Relaxed structures from a DFT study of Mo (Im-3m); in compression along [111]

They can include metastable forms, forms that only their symmetry keeps from distorting, and reference structures, such as a clean host or a free molecule. Many lattices were held, and may come from another functional.

The crystal (Mo), relaxed in r2SCAN with its compressive strain held at 0.8% and its other strains free:
{"group": "R-3m", "cell": {"a": 4.469, "c": 2.707}, "sites": [["Mo", "3a", 0, 0, 0]]}

The crystal (Mo), relaxed in r2SCAN with its compressive strain held at 2% and its other strains free:
{"group": "R-3m", "cell": {"a": 4.487, "c": 2.675}, "sites": [["Mo", "3a", 0, 0, 0]]}

The crystal (Mo), relaxed in r2SCAN with its compressive strain held at 4% and its other strains free:
{"group": "R-3m", "cell": {"a": 4.517, "c": 2.62}, "sites": [["Mo", "3a", 0, 0, 0]]}

The crystal (Mo), relaxed in r2SCAN with its compressive strain held at 6% and its other strains free:
{"group": "R-3m", "cell": {"a": 4.547, "c": 2.565}, "sites": [["Mo", "3a", 0, 0, 0]]}

The crystal (Mo), relaxed in r2SCAN with its compressive strain held at 8% and its other strains free:
{"group": "R-3m", "cell": {"a": 4.579, "c": 2.511}, "sites": [["Mo", "3a", 0, 0, 0]]}

The crystal (Mo), relaxed in r2SCAN with its compressive strain held at 10% and its other strains free:
{"group": "R-3m", "cell": {"a": 4.612, "c": 2.456}, "sites": [["Mo", "3a", 0, 0, 0]]}

The crystal (Mo), relaxed in r2SCAN with its compressive strain held at 12% and its other strains free:
{"group": "R-3m", "cell": {"a": 4.645, "c": 2.402}, "sites": [["Mo", "3a", 0, 0, 0]]}

The crystal (Mo), relaxed in r2SCAN with its compressive strain held at 14% and its other strains free:
{"group": "R-3m", "cell": {"a": 4.684, "c": 2.347}, "sites": [["Mo", "3a", 0, 0, 0]]}

The crystal (Mo), relaxed in r2SCAN with its compressive strain held at 16% and its other strains free:
{"group": "R-3m", "cell": {"a": 4.724, "c": 2.293}, "sites": [["Mo", "3a", 0, 0, 0]]}

The crystal (Mo), relaxed in r2SCAN with its compressive strain held at 18% and its other strains free:
{"group": "R-3m", "cell": {"a": 4.776, "c": 2.238}, "sites": [["Mo", "3a", 0, 0, 0]]}

The crystal (Mo), relaxed in r2SCAN with its compressive strain held at 20% and its other strains free:
{"group": "R-3m", "cell": {"a": 4.834, "c": 2.183}, "sites": [["Mo", "3a", 0, 0, 0]]}

The crystal (Mo), relaxed in r2SCAN with its compressive strain held at 22% and its other strains free:
{"group": "R-3m", "cell": {"a": 4.883, "c": 2.129}, "sites": [["Mo", "3a", 0, 0, 0]]}

The crystal (Mo), relaxed in r2SCAN with its compressive strain held at 24% and its other strains free:
{"group": "R-3m", "cell": {"a": 4.931, "c": 2.074}, "sites": [["Mo", "3a", 0, 0, 0]]}

The crystal (Mo), relaxed in r2SCAN with its compressive strain held at 26% and its other strains free:
{"group": "R-3m", "cell": {"a": 4.992, "c": 2.02}, "sites": [["Mo", "3a", 0, 0, 0]]}

The crystal (Mo), relaxed in r2SCAN with its compressive strain held at 28% and its other strains free:
{"group": "R-3m", "cell": {"a": 5.081, "c": 1.965}, "sites": [["Mo", "3a", 0, 0, 0]]}

The crystal (Mo), relaxed in r2SCAN with its compressive strain held at 30% and its other strains free:
{"group": "R-3m", "cell": {"a": 5.17, "c": 1.91}, "sites": [["Mo", "3a", 0, 0, 0]]}

The crystal (Mo), relaxed in PBEsol with its compressive strain held at 0.8% and its other strains free:
{"group": "R-3m", "cell": {"a": 4.439, "c": 2.689}, "sites": [["Mo", "3a", 0, 0, 0]]}

The crystal (Mo), relaxed in PBEsol with its compressive strain held at 2% and its other strains free:
{"group": "R-3m", "cell": {"a": 4.457, "c": 2.657}, "sites": [["Mo", "3a", 0, 0, 0]]}

The crystal (Mo), relaxed in PBEsol with its compressive strain held at 4% and its other strains free:
{"group": "R-3m", "cell": {"a": 4.488, "c": 2.603}, "sites": [["Mo", "3a", 0, 0, 0]]}

The crystal (Mo), relaxed in PBEsol with its compressive strain held at 6% and its other strains free:
{"group": "R-3m", "cell": {"a": 4.52, "c": 2.548}, "sites": [["Mo", "3a", 0, 0, 0]]}

The crystal (Mo), relaxed in PBEsol with its compressive strain held at 8% and its other strains free:
{"group": "R-3m", "cell": {"a": 4.552, "c": 2.494}, "sites": [["Mo", "3a", 0, 0, 0]]}

The crystal (Mo), relaxed in PBEsol with its compressive strain held at 10% and its other strains free:
{"group": "R-3m", "cell": {"a": 4.583, "c": 2.44}, "sites": [["Mo", "3a", 0, 0, 0]]}

The crystal (Mo), relaxed in PBEsol with its compressive strain held at 12% and its other strains free:
{"group": "R-3m", "cell": {"a": 4.617, "c": 2.386}, "sites": [["Mo", "3a", 0, 0, 0]]}

The crystal (Mo), relaxed in PBEsol with its compressive strain held at 14% and its other strains free:
{"group": "R-3m", "cell": {"a": 4.655, "c": 2.331}, "sites": [["Mo", "3a", 0, 0, 0]]}

The crystal (Mo), relaxed in PBEsol with its compressive strain held at 16% and its other strains free:
{"group": "R-3m", "cell": {"a": 4.695, "c": 2.277}, "sites": [["Mo", "3a", 0, 0, 0]]}

The crystal (Mo), relaxed in PBEsol with its compressive strain held at 18% and its other strains free:
{"group": "R-3m", "cell": {"a": 4.747, "c": 2.223}, "sites": [["Mo", "3a", 0, 0, 0]]}

The crystal (Mo), relaxed in PBEsol with its compressive strain held at 20% and its other strains free:
{"group": "R-3m", "cell": {"a": 4.797, "c": 2.169}, "sites": [["Mo", "3a", 0, 0, 0]]}

The crystal (Mo), relaxed in PBEsol with its compressive strain held at 22% and its other strains free:
{"group": "R-3m", "cell": {"a": 4.841, "c": 2.115}, "sites": [["Mo", "3a", 0, 0, 0]]}

The crystal (Mo), relaxed in PBEsol with its compressive strain held at 24% and its other strains free:
{"group": "R-3m", "cell": {"a": 4.889, "c": 2.06}, "sites": [["Mo", "3a", 0, 0, 0]]}

The crystal (Mo), relaxed in PBEsol with its compressive strain held at 26% and its other strains free:
{"group": "R-3m", "cell": {"a": 4.949, "c": 2.006}, "sites": [["Mo", "3a", 0, 0, 0]]}

The crystal (Mo), relaxed in PBEsol with its compressive strain held at 28% and its other strains free:
{"group": "R-3m", "cell": {"a": 5.03, "c": 1.952}, "sites": [["Mo", "3a", 0, 0, 0]]}

The crystal (Mo), relaxed in PBEsol with its compressive strain held at 30% and its other strains free:
{"group": "R-3m", "cell": {"a": 5.112, "c": 1.898}, "sites": [["Mo", "3a", 0, 0, 0]]}

The crystal (Mo), relaxed in RPBE with its compressive strain held at 0.8% and its other strains free:
{"group": "R-3m", "cell": {"a": 4.503, "c": 2.728}, "sites": [["Mo", "3a", 0, 0, 0]]}

The crystal (Mo), relaxed in RPBE with its compressive strain held at 2% and its other strains free:
{"group": "R-3m", "cell": {"a": 4.521, "c": 2.695}, "sites": [["Mo", "3a", 0, 0, 0]]}

The crystal (Mo), relaxed in RPBE with its compressive strain held at 4% and its other strains free:
{"group": "R-3m", "cell": {"a": 4.552, "c": 2.64}, "sites": [["Mo", "3a", 0, 0, 0]]}

The crystal (Mo), relaxed in RPBE with its compressive strain held at 6% and its other strains free:
{"group": "R-3m", "cell": {"a": 4.584, "c": 2.585}, "sites": [["Mo", "3a", 0, 0, 0]]}

The crystal (Mo), relaxed in RPBE with its compressive strain held at 8% and its other strains free:
{"group": "R-3m", "cell": {"a": 4.615, "c": 2.53}, "sites": [["Mo", "3a", 0, 0, 0]]}

The crystal (Mo), relaxed in RPBE with its compressive strain held at 10% and its other strains free:
{"group": "R-3m", "cell": {"a": 4.648, "c": 2.475}, "sites": [["Mo", "3a", 0, 0, 0]]}

The crystal (Mo), relaxed in RPBE with its compressive strain held at 12% and its other strains free:
{"group": "R-3m", "cell": {"a": 4.682, "c": 2.42}, "sites": [["Mo", "3a", 0, 0, 0]]}

The crystal (Mo), relaxed in RPBE with its compressive strain held at 14% and its other strains free:
{"group": "R-3m", "cell": {"a": 4.721, "c": 2.365}, "sites": [["Mo", "3a", 0, 0, 0]]}

The crystal (Mo), relaxed in RPBE with its compressive strain held at 16% and its other strains free:
{"group": "R-3m", "cell": {"a": 4.762, "c": 2.31}, "sites": [["Mo", "3a", 0, 0, 0]]}

The crystal (Mo), relaxed in RPBE with its compressive strain held at 18% and its other strains free:
{"group": "R-3m", "cell": {"a": 4.814, "c": 2.255}, "sites": [["Mo", "3a", 0, 0, 0]]}

The crystal (Mo), relaxed in RPBE with its compressive strain held at 20% and its other strains free:
{"group": "R-3m", "cell": {"a": 4.87, "c": 2.2}, "sites": [["Mo", "3a", 0, 0, 0]]}

The crystal (Mo), relaxed in RPBE with its compressive strain held at 22% and its other strains free:
{"group": "R-3m", "cell": {"a": 4.918, "c": 2.145}, "sites": [["Mo", "3a", 0, 0, 0]]}

The crystal (Mo), relaxed in RPBE with its compressive strain held at 24% and its other strains free:
{"group": "R-3m", "cell": {"a": 4.966, "c": 2.09}, "sites": [["Mo", "3a", 0, 0, 0]]}

The crystal (Mo), relaxed in RPBE with its compressive strain held at 26% and its other strains free:
{"group": "R-3m", "cell": {"a": 5.031, "c": 2.035}, "sites": [["Mo", "3a", 0, 0, 0]]}

The crystal (Mo), relaxed in RPBE with its compressive strain held at 28% and its other strains free:
{"group": "R-3m", "cell": {"a": 5.12, "c": 1.98}, "sites": [["Mo", "3a", 0, 0, 0]]}

The crystal (Mo), relaxed in RPBE with its compressive strain held at 30% and its other strains free:
{"group": "R-3m", "cell": {"a": 5.206, "c": 1.925}, "sites": [["Mo", "3a", 0, 0, 0]]}
